Relaxed structures from a DFT study of the aqueous equilibrium C3H11N2⁺ ⇌ C3H10N2 + H⁺; ligand, in any protonation state: 1,3-diaminopropane

They can include metastable forms and fragments. Learned potentials proposed many of the starting structures.

A dissolved species (3 C, 11 H and 2 N atoms, charge +1, singlet), relaxed in B3LYP-D4 in a continuum of water:
16
pbc="F F F"
N 1.291 -0.377 -1.032
C -0.04 -1.017 -0.982
C -1.079 -0.092 -0.342
C -0.758 0.266 1.105
N 0.511 1.062 1.171
H 1.332 0.3 -1.798
H 2.017 -1.069 -1.22
H 0.051 -1.93 -0.372
H -0.392 -1.329 -1.982
H -2.061 -0.59 -0.355
H -1.185 0.832 -0.939
H -1.556 0.856 1.575
H -0.592 -0.641 1.704
H 1.188 0.605 0.493
H 0.367 2.03 0.858
H 0.906 1.094 2.118

A dissolved species with 12 outer waters (3 C, 35 H, 2 N and 12 O atoms, charge +1, singlet), relaxed in B3LYP-D4 in a continuum of water:
52
pbc="F F F"
N -0.556 -1.41 -2.164
C -1.695 -2.306 -1.892
C -2.734 -1.701 -0.946
C -2.383 -1.647 0.536
N -1.293 -0.686 0.863
H -0.888 -0.501 -2.502
H -0.006 -1.799 -2.933
H -1.305 -3.244 -1.463
H -2.214 -2.575 -2.83
H -3.646 -2.314 -1.019
H -3.016 -0.693 -1.298
H -3.262 -1.329 1.115
H -2.071 -2.634 0.907
H -0.376 -1.015 0.539
H -1.453 0.248 0.427
H -1.213 -0.539 1.891
O 1.62 0.696 2.891
H 2.301 1.055 3.506
H 1.927 -0.207 2.621
O -1.436 1.869 -0.335
H -1.271 1.861 -1.318
H -2.069 2.582 -0.165
O 1.259 1.745 0.365
H 0.292 1.882 0.26
H 1.401 1.476 1.304
O 3.539 1.74 4.6
H 3.304 1.651 5.538
H 3.666 2.693 4.472
O 1.553 -0.912 -0.55
H 1.464 0.036 -0.295
H 0.738 -1.115 -1.121
O -0.788 -0.278 3.64
H 0.072 0.202 3.519
H -1.306 0.224 4.287
O 2.149 -1.839 1.978
H 1.376 -2.302 2.373
H 1.89 -1.635 1.048
O 1.963 2.088 -2.372
H 2.451 1.262 -2.59
H 1.865 2.05 -1.399
O -0.068 -2.932 3.312
H -0.727 -3.329 2.723
H -0.431 -2.045 3.535
O -0.729 1.695 -2.92
H 0.242 1.846 -2.818
H -1.05 2.406 -3.518
O 3.255 -0.392 -2.654
H 2.694 -0.7 -1.899
H 2.972 -0.927 -3.411
O -1.664 3.693 -4.637
H -1.816 4.537 -4.181
H -2.527 3.469 -5.02

A dissolved species with 12 outer waters (3 C, 35 H, 2 N and 12 O atoms, charge +1, singlet), relaxed in B3LYP-D4 in a continuum of water:
52
pbc="F F F"
N -0.672 -1.932 -0.755
C -2.105 -2.111 -1.06
C -2.883 -0.795 -1.072
C -3.057 -0.117 0.281
N -1.768 0.384 0.835
H -0.259 -1.285 -1.432
H -0.191 -2.82 -0.909
H -2.536 -2.787 -0.303
H -2.244 -2.598 -2.042
H -3.893 -1 -1.458
H -2.416 -0.092 -1.784
H -3.727 0.75 0.199
H -3.482 -0.812 1.019
H -1.094 -0.386 0.922
H -1.322 1.091 0.206
H -1.892 0.801 1.778
O 1.646 2.012 1.018
H 1.291 1.543 1.814
H 0.928 1.958 0.339
O 1.055 -1.757 1.47
H 1.798 -1.25 1.052
H 0.353 -1.774 0.766
O 2.084 -3.686 -2.043
H 1.242 -4 -2.408
H 2.046 -3.906 -1.078
O 1.588 4.75 1.07
H 1.208 5.066 1.903
H 1.644 3.765 1.165
O 0.402 0.63 -3.113
H -0.326 0.079 -3.438
H 1.119 -0.006 -2.87
O 3.048 -0.293 0.282
H 2.878 -0.481 -0.669
H 2.645 0.589 0.456
O 2.468 -1.018 -2.348
H 3.223 -0.93 -2.95
H 2.308 -1.997 -2.268
O -0.332 2.045 -0.888
H -0.076 1.581 -1.723
H -0.338 3.016 -1.068
O 2.091 -4.182 0.654
H 1.517 -4.908 0.943
H 1.697 -3.366 1.051
O -0.138 4.784 -1.081
H 0.443 4.873 -0.285
H -0.948 5.267 -0.86
O 0.78 0.495 3.152
H -0.145 0.726 3.376
H 0.736 -0.352 2.653
O -1.903 1.322 3.555
H -2.01 2.262 3.771
H -2.482 0.852 4.176

A dissolved species with 12 outer waters (3 C, 35 H, 2 N and 12 O atoms, charge +1, singlet), relaxed in B3LYP-D4 in a continuum of water:
52
pbc="F F F"
N -1.325 -1.908 -1.101
C -2.633 -2.336 -0.574
C -3.278 -1.299 0.344
C -2.523 -0.988 1.632
N -1.363 -0.08 1.409
H -1.422 -1.027 -1.612
H -1.003 -2.586 -1.795
H -2.481 -3.274 -0.013
H -3.343 -2.561 -1.39
H -4.27 -1.68 0.632
H -3.459 -0.361 -0.212
H -3.177 -0.482 2.355
H -2.136 -1.905 2.099
H -0.714 -0.464 0.713
H -1.652 0.863 1.068
H -0.811 0.076 2.275
O 2.309 4.801 1.609
H 1.903 5.487 2.162
H 2.432 5.227 0.746
O 4.177 0.123 -1.639
H 3.374 0.457 -1.167
H 4.201 0.616 -2.473
O 0.918 -1.749 -3.715
H 1.308 -1.749 -4.602
H 1.658 -2.009 -3.107
O -1.707 2.555 0.401
H -2.419 3.162 0.651
H -1.869 2.31 -0.551
O 0.402 0.815 -2.751
H 0.542 -0.08 -3.138
H 0.904 0.799 -1.901
O 1.817 0.666 -0.389
H 1.554 -0.235 -0.077
H 1.518 1.31 0.297
O 0.859 2.463 1.454
H 1.336 3.324 1.501
H -0.036 2.649 1.09
O 1.112 -1.917 0.195
H 1.051 -2.072 1.167
H 0.187 -1.98 -0.188
O -2.074 1.675 -2.126
H -2.674 0.917 -2.051
H -1.193 1.289 -2.387
O 2.87 -2.362 -1.891
H 2.309 -2.296 -1.084
H 3.413 -1.542 -1.868
O 0.594 0.619 3.422
H 0.771 1.378 2.808
H 0.334 1.009 4.269
O 0.98 -2.09 2.951
H 1.794 -2.422 3.358
H 0.937 -1.138 3.195

A dissolved species (3 C, 10 H and 2 N atoms, singlet), relaxed in B3LYP-D4 in a continuum of water:
15
pbc="F F F"
N -1.417 1.834 -1.047
C -0.147 1.232 -0.627
C -0.259 -0.14 0.044
C 1.097 -0.717 0.463
N 1.051 -2.032 1.11
H -2.039 1.935 -0.242
H -1.9 1.211 -1.698
H 0.355 1.935 0.062
H 0.506 1.152 -1.513
H -0.755 -0.845 -0.649
H -0.91 -0.058 0.935
H 1.596 -0.012 1.151
H 1.75 -0.793 -0.424
H 0.607 -2.712 0.489
H 0.464 -1.99 1.946

A dissolved species (3 C, 10 H and 2 N atoms, singlet), relaxed in B3LYP-D4 in a continuum of water:
15
pbc="F F F"
N -0.441 1.083 -2.034
C -0.31 0.025 -1.026
C 0.497 0.501 0.18
C 0.672 -0.561 1.273
N -0.548 -0.981 1.97
H 0.478 1.322 -2.413
H -0.995 0.751 -2.826
H -1.326 -0.263 -0.707
H 0.165 -0.894 -1.427
H 1.5 0.816 -0.164
H 0.017 1.397 0.614
H 1.38 -0.179 2.027
H 1.142 -1.46 0.836
H -1.217 -1.389 1.315
H -1.014 -0.17 2.383

A dissolved species (3 C, 10 H and 2 N atoms, singlet), relaxed in B3LYP-D4 in a continuum of water:
15
pbc="F F F"
N -1.428 -0.247 1.579
C -0.233 0.568 1.317
C 0.086 0.672 -0.174
C 0.509 -0.653 -0.82
N 0.865 -0.569 -2.24
H -1.251 -1.228 1.359
H -1.655 -0.222 2.575
H 0.664 0.187 1.847
H -0.424 1.579 1.713
H -0.792 1.076 -0.711
H 0.905 1.402 -0.305
H -0.3 -1.397 -0.719
H 1.374 -1.061 -0.269
H 0.068 -0.223 -2.779
H 1.612 0.116 -2.373

A dissolved species (3 C, 10 H and 2 N atoms, singlet), relaxed in B3LYP-D4 in a continuum of water:
15
pbc="F F F"
N -0.659 -1.878 0.051
C -0.222 -0.932 1.087
C -0.328 0.558 0.735
C 0.709 1.067 -0.268
N 0.582 0.438 -1.592
H -1.662 -1.765 -0.111
H -0.208 -1.62 -0.83
H 0.828 -1.161 1.345
H -0.811 -1.131 1.998
H -1.347 0.774 0.359
H -0.211 1.146 1.662
H 0.635 2.172 -0.32
H 1.718 0.84 0.117
H 1.295 0.808 -2.223
H -0.318 0.683 -2.01

A dissolved species with 12 outer waters (3 C, 34 H, 2 N and 12 O atoms, singlet), relaxed in B3LYP-D4 in a continuum of water:
51
pbc="F F F"
N 0.769 -0.101 -0.096
C 1.372 -1.121 0.771
C 1.089 -2.563 0.35
C 1.739 -3.586 1.281
N 1.497 -4.992 0.924
H -0.246 -0.222 -0.127
H 1.1 -0.208 -1.057
H 1.004 -0.954 1.797
H 2.461 -0.948 0.796
H 1.456 -2.722 -0.681
H -0.004 -2.729 0.33
H 1.38 -3.432 2.312
H 2.831 -3.426 1.303
H 1.836 -5.178 -0.023
H 0.492 -5.182 0.904
O -0.119 3.202 -1.62
H 0.366 3.017 -0.779
H 0.406 2.77 -2.336
O 4.124 -4.41 3.966
H 3.653 -5.173 3.549
H 3.891 -3.654 3.407
O -2.166 1.341 -1.623
H -1.466 2.036 -1.553
H -2.235 0.94 -0.722
O 2.756 -6.5 2.791
H 2.278 -5.993 2.05
H 3.356 -7.109 2.334
O -2.285 0.255 0.903
H -1.998 1.057 1.418
H -3.195 0.082 1.187
O 1.146 1.754 -3.601
H 0.543 0.972 -3.544
H 2.018 1.422 -3.339
O -1.391 2.511 2.119
H -0.503 2.564 1.696
H -1.932 3.214 1.686
O -0.699 -0.262 -3.287
H -1.212 -0.445 -4.088
H -1.31 0.249 -2.696
O 0.997 2.412 0.734
H 0.991 1.424 0.435
H 1.895 2.613 1.034
O -3.031 4.366 0.886
H -2.636 4.738 0.057
H -3.231 5.137 1.438
O -4.489 2.712 -2.207
H -3.673 2.194 -1.999
H -5.082 2.076 -2.633
O -1.907 5.23 -1.465
H -1.2 4.55 -1.594
H -1.435 6.073 -1.387

A dissolved species with 12 outer waters (3 C, 34 H, 2 N and 12 O atoms, singlet), relaxed in B3LYP-D4 in a continuum of water:
51
pbc="F F F"
N -0.078 4.291 -0.585
C 0.628 3.051 -0.234
C 0.64 1.987 -1.333
C 1.344 0.703 -0.897
N 1.41 -0.35 -1.919
H -1.055 4.077 -0.803
H 0.329 4.706 -1.426
H 0.158 2.64 0.674
H 1.664 3.312 0.042
H 1.138 2.395 -2.232
H -0.4 1.751 -1.621
H 0.831 0.286 -0.015
H 2.375 0.932 -0.577
H 1.959 -0.037 -2.723
H 0.47 -0.556 -2.266
O -2.381 4.476 2.492
H -1.608 5.038 2.227
H -3.089 5.103 2.703
O -2.971 2.963 0.195
H -2.629 2.065 0.398
H -2.775 3.491 1.001
O 1.53 -2.113 2.148
H 2.293 -2.307 2.713
H 1.826 -2.281 1.216
O -0.176 5.829 1.621
H -0.357 6.747 1.368
H -0.109 5.314 0.742
O -0.535 -3.387 -0.476
H -0.779 -3.469 0.477
H 0.403 -3.063 -0.452
O 0.217 -5.733 -1.687
H -0.252 -5.822 -2.531
H -0.166 -4.925 -1.261
O 2.065 -2.515 -0.471
H 1.911 -1.733 -1.105
H 2.441 -3.26 -0.991
O -1.701 -1.119 -1.433
H -2.547 -1.342 -1.849
H -1.329 -1.983 -1.116
O 2.82 -4.816 -1.852
H 1.909 -5.198 -1.883
H 3.068 -4.678 -2.779
O 0.089 0.272 2.651
H 0.61 -0.533 2.453
H -0.634 0.276 1.987
O -2.056 0.364 0.82
H -1.939 -0.177 -0.004
H -2.803 -0.048 1.281
O -0.907 -3.381 2.268
H -0.006 -2.987 2.362
H -0.846 -4.254 2.683

A dissolved species with 12 outer waters (3 C, 34 H, 2 N and 12 O atoms, singlet), relaxed in B3LYP-D4 in a continuum of water:
51
pbc="F F F"
N -0.051 1.46 -2.796
C 0.987 0.831 -1.969
C 1.362 -0.603 -2.343
C 2.353 -1.186 -1.335
N 2.58 -2.635 -1.427
H -0.906 0.896 -2.76
H 0.239 1.502 -3.775
H 0.63 0.843 -0.927
H 1.884 1.473 -1.996
H 1.78 -0.638 -3.365
H 0.449 -1.223 -2.345
H 1.98 -0.968 -0.321
H 3.329 -0.682 -1.42
H 3.16 -2.864 -2.236
H 1.69 -3.121 -1.565
O 0.968 3.146 0.84
H 0.567 3.385 -0.036
H 1.907 3.372 0.773
O -0.972 -2.629 -0.324
H -1.658 -3.019 0.264
H -1.418 -1.872 -0.772
O -0.064 0.817 2.041
H 0.354 -0.055 1.862
H 0.451 1.501 1.564
O -2.526 3.768 0.299
H -1.828 3.811 -0.396
H -2.053 4.038 1.117
O -2.758 -3.63 1.574
H -2.836 -4.596 1.571
H -2.189 -3.42 2.356
O -0.878 4.322 2.518
H -0.11 3.976 2.004
H -0.689 5.263 2.65
O 3.099 -3.104 1.199
H 3.071 -4.051 1.403
H 3.01 -3.046 0.193
O 0.669 -1.841 1.721
H 1.545 -2.281 1.599
H 0.135 -2.102 0.928
O -2.244 -0.454 -1.51
H -3.141 -0.702 -1.779
H -2.366 0.126 -0.709
O -2.482 1.023 0.73
H -2.549 1.994 0.562
H -1.627 0.916 1.215
O -1.047 -2.837 3.585
H -0.336 -2.498 2.981
H -0.639 -3.568 4.074
O -0.39 3.738 -1.459
H -0.144 4.507 -1.994
H -0.299 2.915 -2.068
